Relaxed structures: Cd(0001) on Ti2N(110) (anti-rutile structure)

The metal film is strained to fit the substrate, and the learned potential PET-MAD placed it. DFT then relaxed the substrate's upper half and the film's two nearest planes, with the rest of the film rigid.

The strained film alone (48 Cd atoms), relaxed in r2SCAN+rVV10:
48
Lattice="-6.9649 3.0186 0 -6.9649 -9.0557 0 0 0 31.6747" pbc="T T F"
Cd -8.791 -7.502 17.442
Cd -9.954 -4.983 17.422
Cd -5.297 -2.964 17.431
Cd -7.035 -5.237 17.457
Cd -12.852 -4.722 17.464
Cd -8.195 -2.723 17.473
Cd -11.108 -2.456 17.469
Cd -3.564 -0.701 17.459
Cd -6.459 -0.457 17.459
Cd -9.356 -0.19 17.451
Cd -4.71 1.812 17.456
Cd -7.607 2.06 17.453
Cd -3.96 -3.875 20.349
Cd -6.862 -3.625 20.33
Cd -2.236 -1.614 20.344
Cd -7.445 -8.403 20.368
Cd -5.703 -6.138 20.355
Cd -8.606 -5.884 20.351
Cd -11.497 -5.629 20.358
Cd -9.767 -3.372 20.352
Cd -5.132 -1.368 20.368
Cd -8.028 -1.106 20.382
Cd -3.383 0.908 20.357
Cd -6.287 1.161 20.364
Cd -8.771 -7.488 23.213
Cd -7.03 -5.224 23.213
Cd -9.932 -4.972 23.213
Cd -12.834 -4.721 23.213
Cd -5.289 -2.96 23.213
Cd -8.191 -2.708 23.213
Cd -11.093 -2.457 23.213
Cd -3.547 -0.696 23.213
Cd -6.45 -0.444 23.213
Cd -9.352 -0.193 23.213
Cd -4.708 1.82 23.213
Cd -7.61 2.071 23.213
Cd -7.417 -8.41 25.999
Cd -5.676 -6.146 25.999
Cd -8.578 -5.895 25.999
Cd -11.48 -5.643 25.999
Cd -3.934 -3.882 25.999
Cd -6.836 -3.631 25.999
Cd -9.739 -3.379 25.999
Cd -2.193 -1.618 25.999
Cd -5.095 -1.367 25.999
Cd -7.997 -1.115 25.999
Cd -3.354 0.897 25.999
Cd -6.256 1.149 25.999

The substrate's slab alone (24 N and 48 Ti atoms), relaxed in r2SCAN+rVV10:
72
Lattice="-6.9649 3.0186 0 -6.9649 -9.0557 0 0 0 31.6747" pbc="T T F"
Ti -10.447 -6.04 5.5
Ti -10.447 -3.021 5.5
Ti -3.482 -3.021 5.5
Ti -3.482 -0.002 5.5
N -6.966 -6.039 6.722
N -6.966 -3.02 6.722
N -6.966 -0.002 6.722
N -0.001 -0.002 6.722
Ti -8.343 -7.548 6.791
Ti -12.555 -4.53 6.793
N -10.449 -4.53 6.791
Ti -8.343 -4.529 6.791
Ti -5.59 -4.53 6.793
N -3.484 -4.53 6.791
Ti -8.343 -1.511 6.791
Ti -5.59 -1.511 6.793
N -3.484 -1.511 6.791
Ti -1.378 -1.511 6.791
Ti -5.59 1.507 6.793
N -3.484 1.507 6.791
Ti -10.448 -6.038 8.202
Ti -10.448 -3.02 8.202
Ti -3.483 -3.02 8.202
Ti -3.483 -0.001 8.202
Ti -6.966 -6.037 8.864
Ti -6.966 -3.019 8.864
Ti -6.966 0 8.864
Ti -0.001 0 8.864
Ti -9.032 -7.546 10.272
N -6.965 -7.546 10.272
N -10.447 -6.037 10.272
Ti -11.863 -4.528 10.272
Ti -9.032 -4.528 10.272
N -6.965 -4.528 10.272
Ti -4.898 -4.528 10.272
N -10.447 -3.019 10.272
N -3.482 -3.019 10.272
Ti -9.032 -1.509 10.272
N -6.965 -1.509 10.272
Ti -4.898 -1.509 10.272
Ti -2.067 -1.509 10.272
N -3.482 0 10.272
N -6.965 1.509 10.272
Ti -4.898 1.509 10.272
Ti -6.965 -6.037 11.679
Ti -6.965 -3.019 11.679
Ti -6.965 0 11.679
Ti 0 0 11.679
Ti -10.448 -6.038 12.34
Ti -10.448 -3.02 12.34
Ti -3.483 -3.02 12.34
Ti -3.483 -0.001 12.34
N -10.447 -4.53 13.75
N -10.447 -1.511 13.75
N -3.482 -1.511 13.75
N -3.482 1.507 13.75
Ti -8.342 -7.548 13.752
N -6.965 -6.039 13.821
Ti -12.553 -4.53 13.752
Ti -8.342 -4.529 13.752
Ti -5.588 -4.53 13.752
N -6.965 -3.02 13.821
Ti -8.342 -1.511 13.752
Ti -5.588 -1.511 13.752
Ti -1.377 -1.511 13.752
N -6.965 -0.002 13.821
Ti -5.588 1.507 13.752
N -6.965 3.017 13.821
Ti -10.447 -6.039 15.042
Ti -10.447 -3.021 15.042
Ti -3.483 -3.021 15.042
Ti -3.483 -0.002 15.042

The strained film alone (48 Cd atoms), relaxed in r2SCAN+rVV10:
48
Lattice="-6.9649 3.0186 0 -6.9649 -9.0557 0 0 0 31.6747" pbc="T T F"
Cd -6.188 -7.315 17.13
Cd -9.09 -7.064 17.13
Cd -11.992 -6.812 17.13
Cd -4.447 -5.051 17.129
Cd -7.349 -4.8 17.13
Cd -10.251 -4.548 17.129
Cd -2.706 -2.787 17.13
Cd -5.608 -2.536 17.129
Cd -8.51 -2.284 17.13
Cd -0.965 -0.524 17.13
Cd -3.867 -0.272 17.13
Cd -6.769 -0.02 17.13
Cd -7.743 -8.007 20.025
Cd -6.002 -5.743 20.025
Cd -8.904 -5.491 20.025
Cd -11.806 -5.239 20.025
Cd -4.261 -3.479 20.025
Cd -7.163 -3.227 20.025
Cd -10.065 -2.975 20.025
Cd -2.519 -1.215 20.025
Cd -5.421 -0.963 20.025
Cd -8.324 -0.712 20.025
Cd -3.68 1.301 20.025
Cd -6.582 1.552 20.025
Cd -6.185 -7.319 22.864
Cd -9.087 -7.067 22.864
Cd -11.989 -6.816 22.864
Cd -4.443 -5.055 22.864
Cd -7.345 -4.803 22.864
Cd -10.247 -4.552 22.864
Cd -2.702 -2.791 22.864
Cd -5.604 -2.539 22.864
Cd -8.506 -2.288 22.864
Cd -0.961 -0.527 22.864
Cd -3.863 -0.275 22.864
Cd -6.765 -0.024 22.864
Cd -7.732 -7.989 25.65
Cd -5.991 -5.725 25.65
Cd -8.893 -5.474 25.65
Cd -11.795 -5.222 25.65
Cd -4.25 -3.462 25.65
Cd -7.152 -3.21 25.65
Cd -10.054 -2.958 25.65
Cd -2.509 -1.198 25.65
Cd -5.41 -0.946 25.65
Cd -8.313 -0.695 25.65
Cd -3.669 1.318 25.65
Cd -6.571 1.569 25.65
